Relaxed point defects in Cu2CdGeTe2S2 (C2)

Each is one defect in a periodic cell, named by the atoms that it adds and removes. Nearby atoms may have rearranged, and its site needn't be the most stable one. Unless it was free, the lattice is the bulk crystal's, which may come from another functional.

One interstitial Ge atom (Cd6Cu12Ge7S12Te12, charge +1, atomic moments summing to 0.7 μB), relaxed in r2SCAN:
49
Lattice="3.6877 -8.7462 5.2422 3.6877 8.7462 5.2422 -5.1286 0 10.4912" pbc="T T T"
S 0.583 1.383 2.095
Cu 1.377 -2.974 3.669
Cu 1.393 2.86 3.745
Te -0.4 -1.309 4.587
Cd 3.674 5.717 5.357
Te 1.633 -4.225 5.945
Te 1.615 1.55 5.933
Cu -0.302 0.059 6.809
Ge 4.301 -4.313 7.221
S 4.439 -1.538 7.317
S -2.016 1.459 7.311
S 4.321 4.278 7.356
Ge 2.4 -8.57 7.893
Ge 2.15 -2.386 7.942
Ge 2.427 3.105 7.858
S 0.532 4.278 8.405
S 0.119 -1.347 8.502
Cu -1.431 -2.924 8.921
Cu 5.027 -0.051 8.901
Cu -1.204 2.881 8.88
Te -3.132 -1.242 9.85
Te 3.227 1.572 9.797
Te 3.143 -4.128 9.862
Cd 1.069 -5.962 10.444
Cd 1.056 -0.085 10.511
Cd 1.237 5.624 10.476
Te -1.017 -4.207 11.126
Te 5.248 -1.294 11.178
Te -1.03 1.655 11.175
Cu 3.533 2.851 12.041
Cu -2.776 -0.001 12.106
Cu 3.512 -2.913 12.17
S 1.74 -1.517 12.538
S 1.798 4.273 12.579
Ge -0.173 -2.668 13.036
Ge -0.156 -8.548 13.066
Ge -0.076 3.093 13.106
S -2.059 -1.523 13.634
S 4.216 1.376 13.63
S -1.914 4.32 13.729
Cu 2.479 -0.035 14.08
Te 0.662 -4.221 14.959
Te 0.706 1.574 15.039
Cd -1.455 -6.139 15.546
Cd -1.374 -0.191 15.731
Te 2.84 -1.317 16.317
Cu 1.148 -2.901 17.314
Cu 0.908 2.898 17.255
S 1.592 1.336 18.757

S in place of one Cu atom (Cd6Cu11Ge6S13Te12, charge +1), loosely relaxed in r2SCAN:
48
Lattice="3.6877 -8.7462 5.2422 3.6877 8.7462 5.2422 -5.1286 0 10.4912" pbc="T T T"
S 0.315 1.665 2.079
Cu 1.393 -3 3.673
Cu 1.345 2.958 3.705
Te -0.419 -1.278 4.511
Te 1.61 1.577 5.899
Te 1.53 -4.194 5.967
Cu -0.215 -0.051 6.784
S 4.318 -1.502 7.319
S -1.902 1.394 7.328
S 4.351 4.302 7.323
Ge 2.467 3.116 7.833
Ge 2.433 -2.668 7.872
S 0.545 -1.47 8.412
S 0.593 4.299 8.384
Cu -1.077 -2.982 8.943
Cu 5.01 -0.015 8.896
Cu -1.077 2.836 8.911
Te 3.215 -4.216 9.822
Te 3.28 1.664 9.836
Te -2.945 -1.257 9.862
Cd 1.176 5.716 10.448
Cd 1.132 -6.017 10.472
Cd 1.186 -0.101 10.526
Te 5.297 -1.316 11.117
Te -0.931 -4.276 11.181
Te -0.896 1.628 11.161
Cu 3.552 -2.96 12.078
Cu 3.394 2.967 12.127
S -3.675 -0.016 12.249
S 1.801 -1.569 12.572
S 1.709 4.413 12.611
Ge -0.106 -8.523 13.082
Ge -0.035 -2.795 13.128
Ge 5.895 0.229 13.118
Ge -0.142 3.131 13.087
S -2.028 4.321 13.643
S -1.907 -1.718 13.688
S 4.036 1.398 13.66
Cu 2.368 -0.075 14.184
Te 0.819 -4.264 15.079
Te 0.637 1.625 15.058
Cd -1.495 -5.748 15.474
Cd -1.428 -0.182 15.654
Cd -1.382 5.686 15.73
Te 2.739 -1.336 16.423
Cu 0.913 -2.926 17.335
Cu 0.938 2.867 17.321
S 1.651 1.351 18.871

S in place of one Ge atom (Cd6Cu12Ge5S13Te12, charge +2), loosely relaxed in r2SCAN:
48
Lattice="3.6877 -8.7462 5.2422 3.6877 8.7462 5.2422 -5.1286 0 10.4912" pbc="T T T"
S 0.816 1.381 2.079
Cu 1.355 2.908 3.631
Cu 1.38 -2.989 3.652
Te -0.357 -1.296 4.48
Cd 3.691 -0.165 5.25
Cd 3.683 -5.99 5.261
Cd 3.669 5.738 5.274
Te 1.54 -4.194 5.931
Te 1.605 1.613 5.906
Cu -0.221 -0.073 6.739
S 4.315 -1.505 7.346
S -1.931 1.378 7.317
S 4.311 4.289 7.318
S 2.461 -8.275 7.855
Ge 2.408 -2.658 7.864
Ge 2.411 3.118 7.865
S 0.502 -1.502 8.387
S 0.509 4.292 8.414
Cu -1.225 -2.925 8.891
Cu -1.248 2.895 8.877
Cu 5.031 -0.077 8.999
Te 3.257 -4.195 9.805
Te -3.017 -1.301 9.81
Te 3.217 1.619 9.827
Cd 1.143 5.757 10.447
Cd 1.117 -6.009 10.464
Cd 1.134 -0.162 10.483
Te -0.964 -4.242 11.141
Te -0.942 1.643 11.137
Te 5.187 -1.313 11.241
Cu 3.441 -2.992 12.079
Cu -2.616 -0.015 12.068
Cu 3.439 2.902 12.114
S 1.719 -1.538 12.581
S 1.731 4.354 12.55
Ge -0.16 -8.525 13.114
Ge -0.153 -2.755 13.104
Ge -0.157 3.173 13.099
S -2.024 -1.545 13.649
S 3.983 1.392 13.66
S -2.05 4.337 13.663
Cu 2.304 -0.006 14.162
Te 0.653 -4.238 15.074
Te 0.626 1.652 15.074
Te 2.697 -1.302 16.414
Cu 0.91 -2.931 17.329
Cu 0.942 2.888 17.344
S 1.61 1.377 18.913

S in place of one Ge atom (Cd6Cu12Ge5S13Te12, charge +1, atomic moments summing to 0.8 μB), loosely relaxed in r2SCAN:
48
Lattice="3.6877 -8.7462 5.2422 3.6877 8.7462 5.2422 -5.1286 0 10.4912" pbc="T T T"
S 0.852 1.375 2.06
Cu 1.37 2.899 3.628
Cu 1.374 -2.99 3.658
Te -0.365 -1.289 4.47
Cd 3.693 -5.992 5.266
Cd 3.673 -0.155 5.254
Cd 3.662 5.743 5.275
Te 1.544 -4.217 5.934
Te 1.582 1.62 5.914
Cu -0.227 -0.082 6.742
S 4.313 -1.508 7.346
S -1.932 1.383 7.318
S 4.306 4.295 7.319
S 2.486 -8.232 7.847
Ge 2.407 -2.668 7.864
Ge 2.414 3.121 7.866
S 0.504 -1.505 8.389
S 0.518 4.296 8.411
Cu -1.226 -2.924 8.9
Cu -1.235 2.895 8.881
Cu 5.034 -0.083 8.999
Te 3.257 -4.211 9.803
Te -3.021 -1.303 9.813
Te 3.236 1.629 9.824
Cd 1.104 -6.011 10.448
Cd 1.149 5.766 10.441
Cd 1.151 -0.15 10.481
Te -0.974 -4.242 11.144
Te -0.923 1.641 11.146
Te 5.206 -1.308 11.249
Cu 3.446 -2.99 12.076
Cu -2.596 -0.045 12.069
Cu 3.413 2.906 12.119
S 1.712 -1.549 12.575
S 1.716 4.371 12.552
Ge -0.157 -8.517 13.113
Ge -0.153 -2.759 13.105
Ge -0.157 3.177 13.099
S -2.016 -1.559 13.658
S 3.942 1.399 13.674
S -2.045 4.344 13.661
Cu 2.284 -0.025 14.161
Te 0.661 -4.237 15.074
Te 0.602 1.652 15.07
Te 2.699 -1.302 16.411
Cu 0.911 -2.932 17.324
Cu 0.926 2.886 17.341
S 1.613 1.377 18.909

Te in place of one Cu atom (Cd6Cu11Ge6S12Te13, charge +3), loosely relaxed in r2SCAN:
48
Lattice="3.6877 -8.7462 5.2422 3.6877 8.7462 5.2422 -5.1286 0 10.4912" pbc="T T T"
Cu 1.375 -2.986 3.636
Cu 1.319 2.89 3.722
Te -0.325 -1.155 4.392
Te 1.441 -4.18 5.923
Te 1.59 1.571 5.935
Cu -0.214 -0.072 6.793
S 3.855 -6.793 7.212
S -1.939 1.333 7.285
S 4.328 4.282 7.323
S 4.33 -1.569 7.381
Ge 2.261 -8.381 7.788
Ge 2.428 -2.733 7.848
Ge 2.444 3.107 7.863
S 0.53 -1.543 8.365
S 0.556 4.271 8.454
Cu -1.136 -3.055 8.839
Cu -1.186 2.855 8.783
Cu 4.971 -0.063 8.956
Te -2.921 -1.366 9.744
Te 3.229 -4.184 9.877
Te 3.204 1.595 9.851
Cd 1.222 5.814 10.401
Cd 1.135 -5.979 10.473
Cd 1.169 -0.254 10.466
Te -0.987 1.58 11.145
Te -0.971 -4.265 11.167
Te 5.308 -1.323 11.168
Cu 3.557 -2.972 12.148
Cu 3.359 2.916 12.111
S 1.65 4.344 12.506
S 1.82 -1.55 12.562
Te -3.015 0.291 12.708
Ge -0.147 -8.57 13.09
Ge 0.026 -2.821 13.071
Ge -0.2 3.154 13.14
S 4.067 1.414 13.666
S -2.076 4.317 13.662
S -1.807 -1.782 13.912
Cu 2.4 -0.064 14.164
Te 0.685 1.64 15.042
Te 0.785 -4.274 15.056
Cd -1.597 -5.691 15.31
Cd -1.372 5.706 15.738
Cd -1.327 -0.12 15.863
Te 2.732 -1.341 16.387
Cu 0.93 -2.943 17.334
Cu 0.92 2.856 17.337
S 1.585 1.291 18.837

Te in place of one Cu atom (Cd6Cu11Ge6S12Te13, charge +1), loosely relaxed in r2SCAN:
48
Lattice="3.6877 -8.7462 5.2422 3.6877 8.7462 5.2422 -5.1286 0 10.4912" pbc="T T T"
S 0.286 1.818 2.072
Cu 1.339 -2.975 3.718
Cu 1.304 3.064 3.728
Te -0.399 -1.197 4.492
Cd 3.833 -0.036 5.461
Te 1.645 1.676 5.924
Te 1.498 -4.235 5.963
Cu -0.133 0.024 6.778
S -1.931 1.387 7.194
S 4.328 4.334 7.333
S 4.363 -1.585 7.401
Ge 2.307 -8.411 7.817
Ge 2.415 -2.695 7.868
Ge 2.44 3.146 7.872
S 0.492 -1.532 8.328
S 0.538 4.282 8.438
Cu -1.287 -2.948 8.714
Cu -1.191 2.825 8.75
Cu 5.011 -0.026 8.933
Te -2.948 -1.239 9.602
Te 3.176 1.567 9.803
Te 3.188 -4.128 9.888
Cd 1.098 -5.918 10.408
Cd 1.051 -0.192 10.44
Cd 1.184 5.728 10.453
Te -1.013 -4.18 11.088
Te 5.329 -1.299 11.165
Te -1.187 1.443 11.225
Cu 3.416 2.837 12.041
Cu 3.552 -2.912 12.153
S 1.779 -1.514 12.531
S 1.664 4.239 12.48
Ge -0.141 -8.543 12.956
Te -2.998 -0.072 13.011
Ge 0.056 -2.88 13.061
Ge -0.243 3.11 13.092
S 4.094 1.394 13.646
S -2.048 4.363 13.674
Cu 2.377 -0.027 14.115
S -1.699 -1.962 14.159
Te 0.692 1.664 15.026
Te 0.812 -4.35 15.058
Cd -1.53 -5.85 15.455
Cd -1.299 5.788 15.729
Te 2.709 -1.331 16.293
Cu 0.96 -2.968 17.286
Cu 0.924 2.925 17.307
S 1.616 1.336 18.775

Te in place of one Cu atom (Cd6Cu11Ge6S12Te13, charge +2, atomic moments summing to 0.7 μB), loosely relaxed in r2SCAN:
48
Lattice="3.6877 -8.7462 5.2422 3.6877 8.7462 5.2422 -5.1286 0 10.4912" pbc="T T T"
Cu 1.371 -2.993 3.649
Cu 1.366 2.898 3.73
Te -0.341 -1.17 4.412
Cd 3.801 -0.113 5.404
Te 1.446 -4.187 5.929
Te 1.603 1.592 5.967
Cu -0.199 -0.071 6.784
S 3.839 -6.789 7.24
S -1.929 1.347 7.263
S 4.329 4.295 7.32
S 4.344 -1.592 7.382
Ge 2.268 -8.393 7.8
Ge 2.428 -2.737 7.858
Ge 2.444 3.125 7.878
S 0.515 -1.564 8.355
S 0.55 4.28 8.463
Cu -1.207 -3.018 8.825
Cu -1.199 2.855 8.786
Cu 4.976 -0.065 8.94
Te -2.935 -1.322 9.713
Te 3.196 1.579 9.835
Te 3.24 -4.178 9.891
Cd 1.147 -0.256 10.444
Cd 1.231 5.791 10.432
Cd 1.135 -5.962 10.456
Te -0.982 -4.246 11.142
Te 5.312 -1.312 11.166
Te -1.025 1.554 11.154
Cu 3.386 2.882 12.083
Cu 3.555 -2.949 12.16
S 1.669 4.306 12.502
S 1.798 -1.54 12.551
Te -3.001 0.322 12.812
Ge -0.139 -8.568 13.05
Ge 0.012 -2.823 13.07
Ge -0.192 3.142 13.126
S 4.065 1.403 13.662
S -2.051 4.326 13.665
S -1.81 -1.793 13.943
Cu 2.391 -0.064 14.152
Te 0.676 1.631 15.035
Te 0.772 -4.288 15.055
Cd -1.595 -5.73 15.324
Cd -1.344 5.738 15.734
Te 2.735 -1.346 16.36
Cu 0.951 -2.96 17.317
Cu 0.921 2.869 17.32
S 1.592 1.29 18.807

Te in place of one Cd atom (Cd5Cu12Ge6S12Te13, charge +2), loosely relaxed in r2SCAN:
48
Lattice="3.6877 -8.7462 5.2422 3.6877 8.7462 5.2422 -5.1286 0 10.4912" pbc="T T T"
S 0.714 1.359 2.446
Cu 1.349 -2.947 3.731
Cu 1.454 3.047 3.777
Te -0.431 -1.369 4.722
Te 3.683 -6.698 5.243
Cd 3.692 -0.119 5.248
Cd 3.691 5.706 5.246
Te 1.727 -4.305 5.864
Te 1.604 1.639 5.965
Cu -0.213 0.044 6.899
S 4.329 -1.522 7.325
S -1.992 1.409 7.325
S 4.224 4.373 7.367
Ge 2.457 -2.71 7.857
Ge 2.368 3.14 7.912
Ge 2.449 -8.584 7.993
S 0.516 -1.551 8.348
S 0.465 4.35 8.379
Cu 4.985 0.037 8.838
Cu -1.271 -2.852 8.917
Cu -1.287 2.983 8.914
Te 3.249 -4.178 9.839
Te -3.067 -1.22 9.82
Te 3.211 1.623 9.845
Cd 1.129 -5.932 10.488
Cd 1.126 -0.196 10.491
Cd 1.127 5.635 10.496
Te -0.992 -4.179 11.135
Te -0.958 1.62 11.125
Te 5.317 -1.221 11.155
Cu 3.52 -2.856 12.06
Cu -2.735 0.033 12.133
Cu 3.536 2.976 12.06
S 1.738 -1.551 12.633
S 1.793 4.346 12.605
Ge -0.193 -8.577 12.985
Ge -0.203 -2.71 13.118
Ge -0.114 3.138 13.059
S -1.965 4.371 13.614
S -2.069 -1.515 13.655
S 4.247 1.406 13.652
Cu 2.464 0.048 14.076
Te 0.65 1.639 15.008
Te 0.525 -4.298 15.11
Te 2.689 -1.362 16.254
Cu 0.918 -2.95 17.246
Cu 0.798 3.047 17.192
S 1.535 1.362 18.529

Te in place of one Cd atom (Cd5Cu12Ge6S12Te13, charge +1, atomic moments summing to 0.7 μB), loosely relaxed in r2SCAN:
48
Lattice="3.6877 -8.7462 5.2422 3.6877 8.7462 5.2422 -5.1286 0 10.4912" pbc="T T T"
S 0.709 1.336 2.447
Cu 1.366 -2.943 3.731
Cu 1.429 3.036 3.775
Te -0.441 -1.378 4.711
Te 3.645 -6.743 5.269
Te 1.758 -4.292 5.893
Te 1.602 1.633 5.962
Cu -0.212 0.033 6.892
S 4.312 -1.528 7.323
S -1.977 1.419 7.322
S 4.253 4.375 7.36
Ge 2.429 -2.699 7.865
Ge 2.385 3.15 7.897
Ge 2.436 -8.593 8.005
S 0.509 -1.53 8.38
S 0.469 4.332 8.371
Cu 4.974 0.015 8.839
Cu -1.279 -2.854 8.916
Cu -1.304 2.988 8.911
Te 3.235 -4.173 9.839
Te -3.073 -1.215 9.808
Te 3.219 1.634 9.835
Cd 1.126 -5.93 10.488
Cd 1.117 -0.145 10.482
Cd 1.122 5.613 10.496
Te -0.976 -4.167 11.134
Te -0.978 1.638 11.136
Te 5.317 -1.232 11.164
Cu 3.52 -2.863 12.062
Cu -2.729 0.013 12.138
Cu 3.562 2.977 12.06
S 1.746 -1.512 12.58
S 1.796 4.33 12.611
Ge -0.181 -8.569 12.968
Ge -0.158 -2.689 13.108
Ge -0.124 3.145 13.074
S -1.99 4.37 13.616
S -2.048 -1.523 13.655
S 4.238 1.408 13.656
Cu 2.463 0.037 14.086
Te 0.655 1.637 15.016
Te 0.519 -4.261 15.066
Cd -1.435 -0.127 15.735
Cd -1.436 5.716 15.733
Te 2.694 -1.368 16.273
Cu 0.898 -2.947 17.247
Cu 0.833 3.039 17.204
S 1.536 1.34 18.539

Te in place of one Ge atom (Cd6Cu12Ge5S12Te13, charge +2), loosely relaxed in r2SCAN:
48
Lattice="3.6877 -8.7462 5.2422 3.6877 8.7462 5.2422 -5.1286 0 10.4912" pbc="T T T"
S 1.075 1.466 2.011
Cu 1.417 2.945 3.649
Cu 1.402 -3.015 3.676
Te -0.34 -1.379 4.609
Cd 3.649 -0.188 5.257
Te 1.57 -4.265 5.937
Te 1.595 1.62 5.913
Cu -0.193 -0.048 6.816
S 4.292 -1.53 7.338
S -1.933 1.385 7.318
S 4.308 4.298 7.333
Te 2.417 -8.233 7.864
Ge 2.405 -2.708 7.865
Ge 2.408 3.131 7.86
S 0.52 -1.532 8.404
S 0.514 4.307 8.396
Cu -1.223 -2.924 8.888
Cu 5.01 -0.032 8.914
Cu -1.235 2.905 8.86
Te 3.227 -4.26 9.797
Te -2.996 -1.297 9.799
Te 3.213 1.624 9.811
Cd 1.047 -5.986 10.504
Cd 1.17 -0.189 10.478
Cd 1.089 5.735 10.452
Te 5.171 -1.367 11.121
Te -0.86 1.662 11.109
Te -1.008 -4.215 11.151
Cu 3.421 -3.009 12.05
Cu -2.479 -0.054 12.022
Cu 3.379 2.928 12.083
S 1.717 -1.557 12.573
S 1.701 4.379 12.558
Ge -0.156 -8.521 13.112
Ge -0.155 -2.756 13.104
Ge -0.159 3.178 13.109
S -2.026 -1.559 13.651
S 3.751 1.456 13.717
S -2.018 4.38 13.666
Cu 2.175 -0.055 14.198
Te 0.695 -4.207 15.063
Te 0.551 1.66 15.104
Cd -1.367 -5.972 15.724
Cd -1.403 5.73 15.774
Te 2.679 -1.296 16.424
Cu 0.904 -2.926 17.333
Cu 0.93 2.892 17.358
S 1.625 1.39 18.912

Te in place of one Ge atom (Cd6Cu12Ge5S12Te13, charge +1, atomic moments summing to 0.8 μB), loosely relaxed in r2SCAN:
48
Lattice="3.6877 -8.7462 5.2422 3.6877 8.7462 5.2422 -5.1286 0 10.4912" pbc="T T T"
S 1.11 1.461 1.99
Cu 1.431 2.928 3.649
Cu 1.39 -3.006 3.682
Te -0.361 -1.353 4.58
Cd 3.612 -0.182 5.259
Cd 3.716 5.742 5.282
Te 1.573 -4.284 5.941
Te 1.554 1.62 5.924
Cu -0.215 -0.069 6.815
S 4.291 -1.531 7.332
S -1.935 1.391 7.322
S 4.297 4.309 7.336
Te 2.418 -8.157 7.862
Ge 2.407 -2.714 7.864
Ge 2.409 3.126 7.862
S 0.523 -1.533 8.405
S 0.525 4.314 8.395
Cu -1.223 -2.925 8.892
Cu 5.03 -0.057 8.915
Cu -1.217 2.906 8.866
Te 3.226 -4.274 9.793
Te -2.994 -1.293 9.796
Te 3.257 1.623 9.804
Cd 1.039 -5.988 10.491
Cd 1.205 -0.183 10.475
Cd 1.102 5.746 10.451
Te 5.186 -1.347 11.148
Te -0.821 1.655 11.108
Te -1.02 -4.217 11.154
Cu 3.428 -3.006 12.047
Cu -2.457 -0.072 12.015
Cu 3.364 2.913 12.085
S 1.71 -1.565 12.575
S 1.697 4.384 12.559
Ge -0.156 -8.511 13.11
Ge -0.154 -2.762 13.108
Ge -0.158 3.178 13.109
S -2.02 -1.568 13.648
S 3.716 1.453 13.741
S -2.015 4.383 13.665
Cu 2.152 -0.071 14.206
Te 0.707 -4.212 15.065
Te 0.508 1.652 15.106
Cd -1.355 -5.981 15.733
Te 2.681 -1.295 16.425
Cu 0.905 -2.926 17.331
Cu 0.907 2.894 17.35
S 1.626 1.393 18.904

Cu in place of one S atom (Cd6Cu13Ge6S11Te12, charge +1), relaxed in r2SCAN:
48
Lattice="3.6877 -8.7462 5.2422 3.6877 8.7462 5.2422 -5.1286 0 10.4912" pbc="T T T"
Cu 1.014 1.438 2.282
Cu 1.275 -2.998 3.672
Cu 1.554 3.245 4.021
Te -0.441 -1.262 4.482
Cd 3.697 -0.165 5.27
Cd 3.636 5.705 5.344
Cd 3.65 -6.094 5.409
Te 1.567 -4.258 5.929
Te 1.554 1.563 5.915
Cu -0.276 -0.082 6.797
S 4.285 -1.52 7.365
S -1.966 1.371 7.368
S 4.287 4.238 7.352
Ge 2.557 -8.364 7.748
Ge 2.385 -2.701 7.856
Ge 2.372 3.101 7.892
S 0.479 -1.534 8.394
S 0.483 4.299 8.434
Cu -1.21 -2.986 8.922
Cu -1.268 2.923 8.893
Cu 4.994 -0.064 8.977
Te 3.148 -4.217 9.836
Te -3.039 -1.359 9.819
Te 3.158 1.562 9.838
Cd 1.075 -6.045 10.492
Cd 1.041 -0.185 10.527
Cd 1.161 5.717 10.497
Te -1.001 -4.268 11.185
Te 5.246 -1.307 11.232
Te -1.061 1.668 11.212
Cu -2.405 -0.257 12.008
Cu 3.437 -2.969 12.116
Cu 3.462 2.856 12.092
S 1.707 -1.551 12.618
S 1.738 4.294 12.579
Ge -0.187 -8.53 13.147
Ge -0.168 -2.775 13.139
Ge -0.15 3.156 13.176
S 4.233 1.369 13.624
S -1.991 4.459 13.605
S -2.067 -1.619 13.718
Cu 2.476 -0.014 14.117
Te 0.597 -4.28 15.103
Te 0.668 1.589 15.08
Te 2.739 -1.275 16.393
Cu 0.903 -2.854 17.231
Cu 0.916 2.833 17.377
S 1.604 1.358 18.973

Cu in place of one S atom (Cd6Cu13Ge6S11Te12, charge -1), loosely relaxed in r2SCAN:
48
Lattice="3.6877 -8.7462 5.2422 3.6877 8.7462 5.2422 -5.1286 0 10.4912" pbc="T T T"
Cu 0.599 0.796 3.153
Cu 1.598 2.937 3.577
Cu 1.375 -2.97 3.74
Te -0.445 -1.227 4.4
Cd 3.642 -0.195 5.233
Cd 3.729 5.793 5.342
Te 1.546 1.597 5.842
Te 1.82 -4.399 5.895
Cd 4.233 -6.335 6.293
Cu -0.258 -0.103 6.76
S 4.297 -1.545 7.317
S -1.952 1.377 7.316
S 4.32 4.322 7.361
Ge 2.398 -2.769 7.819
Ge 2.408 3.134 7.838
S 0.523 -1.542 8.369
S 0.51 4.326 8.407
Cu 5.056 -0.016 8.858
Cu -1.254 2.933 8.858
Cu -1.26 -2.861 8.974
Te 3.219 -4.383 9.718
Te 3.255 1.626 9.789
Te -3.022 -1.154 9.912
Cd 1.051 -6.079 10.417
Cd 1.131 5.764 10.447
Cd 1.229 -0.205 10.462
Te 5.12 -1.411 11.088
Te -0.792 1.666 11.121
Te -0.985 -4.254 11.158
Cu 3.39 -3.083 12.004
Cu 3.492 2.979 12.041
Cu -2.674 0.286 12.131
S 1.689 -1.623 12.571
S 1.787 4.424 12.578
Ge 5.816 0.559 12.699
Ge -0.214 -8.471 13.144
Ge -0.214 -2.762 13.139
Ge -0.074 3.192 13.116
S -2.084 -1.479 13.577
S 3.871 1.352 13.628
S -1.921 4.438 13.659
Cu 2.215 -0.104 14.167
Te 0.581 -4.313 15.082
Te 0.574 1.649 15.116
Te 2.704 -1.292 16.425
Cu 0.917 -2.939 17.266
Cu 0.942 2.878 17.441
S 1.669 1.444 19.049

Cu in place of one S atom (Cd6Cu13Ge6S11Te12, charge -3), loosely relaxed in r2SCAN:
48
Lattice="3.6877 -8.7462 5.2422 3.6877 8.7462 5.2422 -5.1286 0 10.4912" pbc="T T T"
Cu 0.748 1.343 2.829
Cu 1.463 -2.904 3.823
Cu 1.663 3.431 3.903
Te -0.67 -1.645 4.618
Cd 3.592 -0.207 5.248
Te 1.324 1.349 5.277
Cd 3.77 5.747 5.501
Te 1.84 -4.394 5.945
Cu -0.361 -0.153 6.676
S -1.959 1.352 7.336
S 4.276 -1.482 7.37
S 4.434 4.354 7.48
Ge 2.383 3.049 7.641
Ge 2.386 -2.725 7.835
Ge 2.382 -8.47 8.001
S 0.521 -1.463 8.356
S 0.388 4.273 8.365
Cu -1.185 -2.876 8.936
Cu -1.341 2.915 8.869
Cu 5.009 0.005 8.975
Te 3.174 -4.216 9.836
Te -2.988 -1.248 9.823
Te 3.25 1.682 9.856
Cd 1.113 -6.089 10.431
Cd 1.266 -0.127 10.455
Cd 0.968 5.421 10.507
Te -0.931 -4.239 11.147
Te -0.814 1.69 11.133
Te 5.268 -1.309 11.222
Cu -2.729 0.225 11.919
Cu 3.447 -2.92 12.087
Cu 3.562 2.959 12.098
S 1.679 -1.538 12.565
S 1.791 4.304 12.667
Ge -0.211 -8.548 13.085
Ge -0.223 -2.7 13.122
Ge -0.109 3.149 13.183
S -2.094 -1.416 13.518
S -1.819 4.612 13.639
S 3.994 1.329 13.674
Cu 2.287 -0.07 14.171
Te 0.499 -4.265 15.063
Te 0.568 1.602 15.175
Cd -1.008 -6.632 16.191
Te 2.685 -1.338 16.374
Cu 0.829 -2.903 17.232
Cu 0.97 2.904 17.413
S 1.652 1.394 18.977

Cu in place of one S atom (Cd6Cu13Ge6S11Te12, charge -2, atomic moments summing to 0.7 μB), loosely relaxed in r2SCAN:
48
Lattice="3.6877 -8.7462 5.2422 3.6877 8.7462 5.2422 -5.1286 0 10.4912" pbc="T T T"
Cu 0.756 1.394 2.879
Cu 1.416 -2.924 3.807
Cu 1.656 3.465 3.94
Te -0.665 -1.63 4.645
Cd 3.576 -0.206 5.227
Te 1.294 1.403 5.396
Cd 3.767 5.769 5.46
Te 1.845 -4.397 5.923
Cu -0.384 -0.173 6.734
S -1.974 1.362 7.334
S 4.27 -1.481 7.354
S 4.387 4.339 7.442
Ge 2.394 3.052 7.66
Ge 2.392 -2.729 7.811
Ge 2.418 -8.489 8.027
S 0.428 4.25 8.333
S 0.52 -1.504 8.368
Cu -1.193 -2.91 8.942
Cu -1.327 2.923 8.867
Cu 5.011 -0.006 8.968
Te 3.159 -4.181 9.829
Te -2.981 -1.252 9.82
Te 3.236 1.665 9.805
Cd 1.107 -6.061 10.441
Cd 1.232 -0.133 10.454
Cd 0.982 5.412 10.504
Te -0.838 1.685 11.138
Te -0.951 -4.245 11.16
Te 5.284 -1.288 11.24
Cu -2.75 0.207 11.934
Cu 3.453 -2.914 12.095
Cu 3.575 2.941 12.07
S 1.693 -1.523 12.571
S 1.802 4.281 12.653
Ge -0.207 -8.559 13.078
Ge -0.212 -2.697 13.114
Ge -0.109 3.145 13.176
S -2.116 -1.453 13.52
S -1.823 4.612 13.626
S 4.051 1.347 13.662
Cu 2.326 -0.034 14.163
Te 0.515 -4.262 15.056
Te 0.563 1.596 15.167
Cd -0.986 -6.629 16.195
Te 2.704 -1.343 16.356
Cu 0.833 -2.884 17.216
Cu 0.949 2.89 17.416
S 1.662 1.38 18.975

Cu in place of one Te atom (Cd6Cu13Ge6S12Te11, charge +1), relaxed in r2SCAN:
48
Lattice="3.6877 -8.7462 5.2422 3.6877 8.7462 5.2422 -5.1286 0 10.4912" pbc="T T T"
S 0.521 1.369 2.05
Cu 1.329 2.816 3.595
Cu 1.347 -2.921 3.657
Te -0.47 -1.329 4.587
Cd 3.626 -5.934 5.202
Cd 3.582 -0.161 5.256
Te 1.446 1.711 5.892
Te 1.609 -4.173 5.996
Cu -0.194 -0.086 6.896
S 4.257 -1.552 7.344
S -1.913 1.39 7.32
S 4.357 4.335 7.313
Ge 2.433 3.187 7.827
Ge 2.333 -8.594 7.877
Ge 2.516 -2.892 8.119
S 0.588 -1.597 8.434
S 0.493 4.324 8.363
Cu 4.997 0.02 8.797
Cu -1.221 -2.929 8.897
Cu -1.244 2.901 8.897
Te -3.017 -1.288 9.795
Te 3.217 1.655 9.774
Cu 3.488 -4.141 9.924
Cd 1.433 -5.866 10.438
Cd 1.09 -0.099 10.43
Cd 1.11 5.668 10.512
Te -0.83 -4.26 11.111
Te 5.223 -1.318 11.056
Te -1.025 1.63 11.156
Cu -2.824 0.013 12.062
Cu 3.486 2.926 12.076
Cu 3.497 -2.826 12.211
S 1.716 -1.481 12.536
S 1.704 4.297 12.598
Ge -0.155 -8.519 13.079
Ge -0.161 -2.699 13.102
Ge -0.206 3.119 13.122
S -2.066 -1.518 13.599
S 4.211 1.435 13.669
S -2.152 4.326 13.657
Cu 2.461 0.002 14.136
Te 0.657 -4.213 15.048
Te 0.603 1.576 15.057
Cd -1.418 5.708 15.722
Te 2.701 -1.305 16.391
Cu 0.889 -2.911 17.309
Cu 0.964 2.908 17.253
S 1.636 1.404 18.854
